Relaxed surfaces of Mn3Ir (P63/mmc)

Miller indices refer to the conventional cell with roughly a = 5.5 Å, c = 4.3 Å. A slab's termination, or an adsorbate's site, needn't be the most stable one. Unless it was free, the lattice is the bulk crystal's, which may come from another functional.

A (0001) slab (4 Ir and 12 Mn atoms, net moment 17.3 μB), relaxed in r2SCAN:
16
Lattice="5.4072 0 0 2.6247 4.7275 0 0 0 20.9503" pbc="T T F"
Mn 3.99 0.742 7.096
Mn 2.585 3.128 7.096
Mn 1.298 0.764 7.211
Ir 5.328 3.136 7.287
Ir 2.732 1.608 9.33
Mn 5.41 1.614 9.385
Mn 4.037 3.946 9.385
Mn 6.687 3.936 9.402
Mn 1.345 0.792 11.548
Mn 3.995 0.781 11.566
Mn 2.622 3.113 11.566
Ir 5.3 3.12 11.62
Ir 2.704 1.592 13.663
Mn 6.734 3.964 13.74
Mn 5.447 1.599 13.854
Mn 4.042 3.986 13.854

A (0001) slab with O added as an adsorbate (12 Ir, 36 Mn and 1 O atoms, net moment 51.6 μB), relaxed in r2SCAN with the first 24 atoms held:
49
Lattice="8.0319 4.7275 0 -0.1579 9.455 0 0 0 20.9503" pbc="T T F"
Mn 2.585 3.128 5.846
Mn 1.207 5.469 5.846
Mn 6.615 5.469 5.846
Mn 5.21 7.856 5.846
Mn 3.832 10.197 5.846
Mn 7.834 12.583 5.846
Mn 1.298 0.764 5.961
Ir 5.328 3.136 6.037
Mn 3.923 5.491 5.961
Ir 2.545 7.863 6.037
Ir 7.953 7.863 6.037
Mn 6.547 10.219 5.961
Mn 0.003 1.614 8.135
Ir 2.732 1.608 8.08
Mn 4.037 3.946 8.135
Ir -0.051 6.335 8.08
Mn 2.627 6.342 8.135
Ir 5.356 6.335 8.08
Mn 1.255 8.674 8.135
Mn 6.662 8.674 8.135
Mn 5.252 11.069 8.135
Mn 1.279 3.936 8.152
Mn 6.687 3.936 8.152
Mn 3.904 8.663 8.152
Mn 1.328 0.782 10.304
Mn 2.616 3.111 10.298
Mn 1.206 5.499 10.297
Mn 3.95 5.523 10.295
Mn 6.605 5.494 10.315
Mn 5.235 7.84 10.297
Mn 3.832 10.232 10.298
Mn 6.588 10.227 10.295
Mn 7.851 12.563 10.315
Ir 5.309 3.125 10.375
Ir 2.484 7.844 10.396
Ir 7.906 7.82 10.396
Ir 2.758 1.624 12.383
Ir -0.071 6.283 12.379
Ir 5.301 6.343 12.379
Mn 1.323 3.96 12.474
Mn 3.946 8.69 12.474
Mn 0.062 1.619 12.641
Mn 4.047 3.992 12.579
Mn 6.731 3.962 12.585
Mn 2.648 6.314 12.611
Mn 1.288 8.723 12.641
Mn 6.648 8.706 12.611
Mn 5.297 11.056 12.579
O 0.027 0.016 13.656

A (0001) slab (12 Ir and 36 Mn atoms, net moment 51.7 μB), relaxed in r2SCAN with the first 24 atoms held:
48
Lattice="8.0319 4.7275 0 -0.1579 9.455 0 0 0 20.9503" pbc="T T F"
Mn 2.585 3.128 5.846
Mn 1.207 5.469 5.846
Mn 6.615 5.469 5.846
Mn 5.21 7.856 5.846
Mn 3.832 10.197 5.846
Mn 7.834 12.583 5.846
Mn 1.298 0.764 5.961
Ir 5.328 3.136 6.037
Mn 3.923 5.491 5.961
Ir 2.545 7.863 6.037
Ir 7.953 7.863 6.037
Mn 6.547 10.219 5.961
Mn 0.003 1.614 8.135
Ir 2.732 1.608 8.08
Mn 4.037 3.946 8.135
Ir -0.051 6.335 8.08
Mn 2.627 6.342 8.135
Ir 5.356 6.335 8.08
Mn 1.255 8.674 8.135
Mn 6.662 8.674 8.135
Mn 5.252 11.069 8.135
Mn 1.279 3.936 8.152
Mn 6.687 3.936 8.152
Mn 3.904 8.663 8.152
Mn 1.334 0.785 10.297
Mn 2.611 3.108 10.313
Mn 1.202 5.501 10.313
Mn 3.96 5.514 10.297
Mn 6.609 5.502 10.313
Mn 5.235 7.835 10.313
Mn 3.826 10.229 10.313
Mn 6.585 10.241 10.297
Mn 7.86 12.563 10.313
Ir 5.288 3.113 10.37
Ir 2.506 7.84 10.369
Ir 7.913 7.84 10.369
Ir 2.685 1.58 12.411
Ir -0.098 6.307 12.412
Ir 5.309 6.307 12.412
Mn 1.306 3.952 12.489
Mn 6.715 3.952 12.488
Mn 3.931 8.679 12.489
Mn 0.019 1.587 12.603
Mn 4.021 3.974 12.602
Mn 2.644 6.314 12.602
Mn 1.239 8.701 12.603
Mn 6.646 8.702 12.602
Mn 5.269 11.042 12.602

A (0001) slab with H2O added as an adsorbate (2 H, 12 Ir, 36 Mn and 1 O atoms, net moment 51.4 μB), relaxed in r2SCAN with the first 24 atoms held:
51
Lattice="8.0319 4.7275 0 -0.1579 9.455 0 0 0 20.9503" pbc="T T F"
Mn 2.585 3.128 5.846
Mn 1.207 5.469 5.846
Mn 6.615 5.469 5.846
Mn 5.21 7.856 5.846
Mn 3.832 10.197 5.846
Mn 7.834 12.583 5.846
Mn 1.298 0.764 5.961
Ir 5.328 3.136 6.037
Mn 3.923 5.491 5.961
Ir 2.545 7.863 6.037
Ir 7.953 7.863 6.037
Mn 6.547 10.219 5.961
Mn 0.003 1.614 8.135
Ir 2.732 1.608 8.08
Mn 4.037 3.946 8.135
Ir -0.051 6.335 8.08
Mn 2.627 6.342 8.135
Ir 5.356 6.335 8.08
Mn 1.255 8.674 8.135
Mn 6.662 8.674 8.135
Mn 5.252 11.069 8.135
Mn 1.279 3.936 8.152
Mn 6.687 3.936 8.152
Mn 3.904 8.663 8.152
Mn 2.608 3.109 10.308
Mn 1.205 5.506 10.308
Mn 3.956 5.514 10.292
Mn 6.609 5.501 10.3
Mn 5.248 7.847 10.332
Mn 1.182 10.241 10.291
Mn 3.828 10.234 10.304
Mn 6.585 10.226 10.326
Mn 7.856 12.564 10.311
Ir 5.289 3.116 10.368
Ir 2.509 7.841 10.368
Ir 7.905 7.846 10.387
Ir -0.071 6.318 12.412
Ir 5.318 6.296 12.4
Ir 2.54 11.038 12.407
Mn 1.324 3.961 12.47
Mn 6.721 3.961 12.489
Mn 3.931 8.689 12.473
Mn 0.042 1.58 12.555
Mn 4.026 3.975 12.608
Mn 2.658 6.317 12.604
Mn 1.246 8.7 12.603
Mn 5.283 11.054 12.589
Mn 6.661 8.692 12.744
O 6.589 8.369 14.94
H 6.233 7.469 15.012
H 7.463 8.354 15.351

A (0001) slab with NH3 added as an adsorbate (3 H, 12 Ir, 36 Mn and 1 N atoms, net moment 51.2 μB), relaxed in r2SCAN with the first 24 atoms held:
52
Lattice="8.0319 4.7275 0 -0.1579 9.455 0 0 0 20.9503" pbc="T T F"
Mn 2.585 3.128 5.846
Mn 1.207 5.469 5.846
Mn 6.615 5.469 5.846
Mn 5.21 7.856 5.846
Mn 3.832 10.197 5.846
Mn 7.834 12.583 5.846
Mn 1.298 0.764 5.961
Ir 5.328 3.136 6.037
Mn 3.923 5.491 5.961
Ir 2.545 7.863 6.037
Ir 7.953 7.863 6.037
Mn 6.547 10.219 5.961
Mn 0.003 1.614 8.135
Ir 2.732 1.608 8.08
Mn 4.037 3.946 8.135
Ir -0.051 6.335 8.08
Mn 2.627 6.342 8.135
Ir 5.356 6.335 8.08
Mn 1.255 8.674 8.135
Mn 6.662 8.674 8.135
Mn 5.252 11.069 8.135
Mn 1.279 3.936 8.152
Mn 6.687 3.936 8.152
Mn 3.904 8.663 8.152
Mn 2.611 3.107 10.302
Mn 1.199 5.496 10.311
Mn 3.96 5.513 10.294
Mn 6.607 5.496 10.309
Mn 5.236 7.828 10.298
Mn 1.179 10.24 10.3
Mn 3.845 10.234 10.337
Mn 6.567 10.251 10.321
Mn 7.866 12.565 10.308
Ir 2.506 7.841 10.366
Ir 7.917 7.839 10.361
Ir 5.132 12.554 10.395
Ir 2.682 1.596 12.402
Ir -0.072 6.325 12.408
Ir 5.317 6.321 12.409
Mn 1.316 3.955 12.49
Mn 6.728 3.964 12.473
Mn 3.943 8.671 12.466
Mn 0.019 1.593 12.608
Mn 4.026 4.001 12.554
Mn 2.643 6.326 12.609
Mn 1.249 8.711 12.606
Mn 6.663 8.709 12.562
Mn 5.256 11.071 12.773
N 5.197 11.096 14.952
H 5.158 10.147 15.311
H 6.044 11.529 15.309
H 4.394 11.598 15.319

A (0001) slab with NH3 added as an adsorbate (3 H, 12 Ir, 36 Mn and 1 N atoms, net moment 51.2 μB), relaxed in r2SCAN with the first 24 atoms held:
52
Lattice="8.0319 4.7275 0 -0.1579 9.455 0 0 0 20.9503" pbc="T T F"
Mn 2.585 3.128 5.846
Mn 1.207 5.469 5.846
Mn 6.615 5.469 5.846
Mn 5.21 7.856 5.846
Mn 3.832 10.197 5.846
Mn 7.834 12.583 5.846
Mn 1.298 0.764 5.961
Ir 5.328 3.136 6.037
Mn 3.923 5.491 5.961
Ir 2.545 7.863 6.037
Ir 7.953 7.863 6.037
Mn 6.547 10.219 5.961
Mn 0.003 1.614 8.135
Ir 2.732 1.608 8.08
Mn 4.037 3.946 8.135
Ir -0.051 6.335 8.08
Mn 2.627 6.342 8.135
Ir 5.356 6.335 8.08
Mn 1.255 8.674 8.135
Mn 6.662 8.674 8.135
Mn 5.252 11.069 8.135
Mn 1.279 3.936 8.152
Mn 6.687 3.936 8.152
Mn 3.904 8.663 8.152
Mn 1.364 0.803 10.327
Mn 2.609 3.083 10.345
Mn 1.209 5.499 10.308
Mn 3.963 5.515 10.289
Mn 6.612 5.499 10.303
Mn 5.236 7.843 10.308
Mn 3.804 10.239 10.345
Mn 6.588 10.243 10.289
Mn 7.859 12.567 10.303
Ir 5.291 3.114 10.354
Ir 2.514 7.837 10.363
Ir 7.914 7.849 10.363
Ir -0.074 6.317 12.407
Ir 5.329 6.325 12.407
Mn 1.315 3.977 12.477
Mn 6.726 3.959 12.485
Mn 3.957 8.674 12.477
Mn 0.012 1.598 12.56
Ir 2.71 1.595 12.554
Mn 4.05 4.001 12.565
Mn 2.663 6.323 12.602
Mn 1.245 8.69 12.56
Mn 6.663 8.714 12.602
Mn 5.307 11.054 12.565
N 2.753 1.62 14.828
H 1.936 1.14 15.186
H 2.742 2.567 15.191
H 3.417 10.606 15.191

A (0001) slab (6 Ir and 18 Mn atoms, net moment 25.2 μB), relaxed in r2SCAN:
24
Lattice="5.4072 0 0 2.6247 4.7275 0 0 0 25.3705" pbc="T T F"
Mn 3.97 0.73 7.092
Mn 2.565 3.117 7.092
Mn 1.279 0.753 7.226
Ir 5.303 3.121 7.285
Ir 2.721 1.602 9.339
Mn 5.397 1.6 9.39
Mn 4.018 3.942 9.39
Mn 6.676 3.93 9.384
Mn 1.341 0.789 11.556
Mn 3.974 0.757 11.584
Mn 2.591 3.107 11.584
Ir 5.295 3.117 11.594
Ir 2.737 1.611 13.776
Mn 5.441 1.621 13.787
Mn 6.691 3.938 13.814
Mn 4.058 3.97 13.787
Mn 1.355 0.798 15.987
Mn 4.014 0.786 15.981
Mn 2.635 3.128 15.981
Ir 5.31 3.126 16.032
Ir 2.729 1.606 18.085
Mn 6.753 3.975 18.145
Mn 5.467 1.611 18.279
Mn 4.062 3.998 18.279

A (10-10) slab (6 Ir and 18 Mn atoms, net moment 24.9 μB), relaxed in r2SCAN:
24
Lattice="4.4202 0 0 0 5.4856 0 0 0 26.6247" pbc="T T F"
Mn 3.315 1.41 7.177
Mn 3.315 4.075 7.177
Mn 1.105 0 7.862
Ir 1.105 2.743 7.855
Ir 3.315 0 9.48
Mn 3.315 2.743 9.474
Mn 1.105 1.371 10.143
Mn 1.105 4.115 10.143
Mn 3.315 1.359 11.824
Mn 3.315 4.127 11.824
Ir 1.105 0 12.482
Mn 1.105 2.743 12.539
Mn 3.315 0 14.086
Ir 3.315 2.743 14.143
Mn 1.105 1.384 14.801
Mn 1.105 4.101 14.801
Mn 3.315 1.372 16.482
Mn 3.315 4.114 16.482
Ir 1.105 2.743 17.145
Mn 1.105 0 17.151
Ir 3.315 0 18.77
Mn 3.315 2.743 18.762
Mn 1.105 1.332 19.448
Mn 1.105 4.153 19.448

A (20-21) slab (12 Ir and 36 Mn atoms, net moment 51.3 μB), relaxed in r2SCAN:
48
Lattice="5.4856 0 0 2.7428 9.9934 0 0 0 25.0784" pbc="T T F"
Mn 5.486 0.021 7.141
Mn 4.114 5.341 7.159
Mn 6.857 5.341 7.159
Ir 2.743 0.265 7.332
Mn 5.486 7.709 7.436
Mn 1.378 2.435 7.56
Mn 4.108 2.435 7.56
Ir 2.743 7.491 7.73
Ir 2.743 4.176 9.098
Mn 5.486 4.136 9.197
Mn 4.113 9.207 9.29
Mn 6.859 9.207 9.29
Mn 2.743 1.511 9.654
Ir 5.486 1.468 9.658
Mn 4.103 6.457 9.696
Mn 6.868 6.457 9.696
Mn 1.362 3.115 11.26
Mn 4.124 3.115 11.26
Ir 2.743 8.115 11.312
Mn 5.486 8.083 11.353
Mn 2.743 5.364 11.643
Ir 5.486 5.339 11.702
Mn 1.359 0.409 11.763
Mn 4.127 0.409 11.763
Mn 4.127 6.976 13.315
Mn 6.844 6.976 13.315
Mn 2.743 2.02 13.435
Ir 5.486 2.045 13.376
Mn 2.743 9.296 13.726
Mn 1.362 4.269 13.819
Mn 4.124 4.269 13.819
Ir 5.486 9.264 13.766
Mn 1.382 0.928 15.383
Mn 4.103 0.928 15.383
Mn 2.743 5.874 15.424
Ir 5.486 5.916 15.42
Mn 4.116 8.171 15.788
Mn 6.855 8.171 15.788
Mn 5.486 3.249 15.881
Ir 2.743 3.209 15.98
Ir 5.486 9.887 17.348
Mn 1.378 4.95 17.518
Mn 4.108 4.95 17.518
Mn 2.743 9.669 17.642
Ir 2.743 7.12 17.746
Mn 1.371 2.044 17.919
Mn 4.114 2.044 17.919
Mn 5.486 7.364 17.937

A (10-13) slab (16 Ir and 48 Mn atoms, net moment 67.6 μB), relaxed in r2SCAN:
64
Lattice="5.4856 0 0 2.7428 14.662 0 0 0 25.3614" pbc="T T F"
Mn 4.111 11.399 7.22
Mn 6.861 11.399 7.22
Mn 5.486 2.71 7.734
Ir 2.743 2.246 7.945
Mn 5.486 9.182 7.938
Ir 2.743 9.191 8.013
Mn 1.353 0.125 8.266
Mn 4.132 0.125 8.266
Mn 1.383 6.919 8.455
Mn 4.102 6.919 8.455
Mn 2.743 4.611 9.089
Ir 2.743 12.647 9.056
Mn 5.486 12.692 9.107
Ir 5.486 4.763 9.301
Mn 4.112 10.428 9.849
Mn 6.859 10.428 9.849
Mn 1.364 2.499 10.036
Mn 4.122 2.499 10.036
Ir 5.486 8.165 10.443
Mn 2.743 8.242 10.459
Ir 2.743 0.264 10.629
Mn 5.486 0.178 10.652
Mn 1.371 5.967 11.139
Mn 4.115 5.967 11.139
Mn 4.113 12.7 11.385
Mn 6.858 12.7 11.385
Ir 2.743 3.782 11.9
Mn 5.486 3.826 11.897
Mn 5.486 10.373 12.13
Ir 2.743 10.458 12.116
Mn 1.376 1.531 12.589
Mn 4.11 1.531 12.589
Mn 4.119 8.242 12.772
Mn 6.852 8.242 12.772
Ir 2.743 13.978 13.245
Mn 5.486 14.062 13.232
Mn 2.743 5.948 13.464
Ir 5.486 5.991 13.461
Mn 4.113 11.735 13.976
Mn 6.858 11.735 13.976
Mn 1.372 3.807 14.222
Mn 4.114 3.807 14.222
Ir 5.486 9.509 14.732
Mn 2.743 9.595 14.71
Mn 5.486 1.532 14.903
Ir 2.743 1.609 14.918
Mn 1.379 7.275 15.325
Mn 4.106 7.275 15.325
Mn 4.112 14.007 15.512
Mn 6.859 14.007 15.512
Ir 2.743 5.01 16.06
Mn 5.486 5.163 16.273
Mn 5.486 11.743 16.255
Ir 2.743 11.789 16.306
Mn 1.359 2.855 16.906
Mn 4.126 2.855 16.906
Mn 4.096 9.648 17.095
Mn 6.875 9.648 17.095
Ir 5.486 0.582 17.348
Mn 2.743 0.592 17.423
Ir 5.486 7.528 17.416
Mn 2.743 7.064 17.627
Mn 4.111 13.037 18.141
Mn 6.861 13.037 18.141
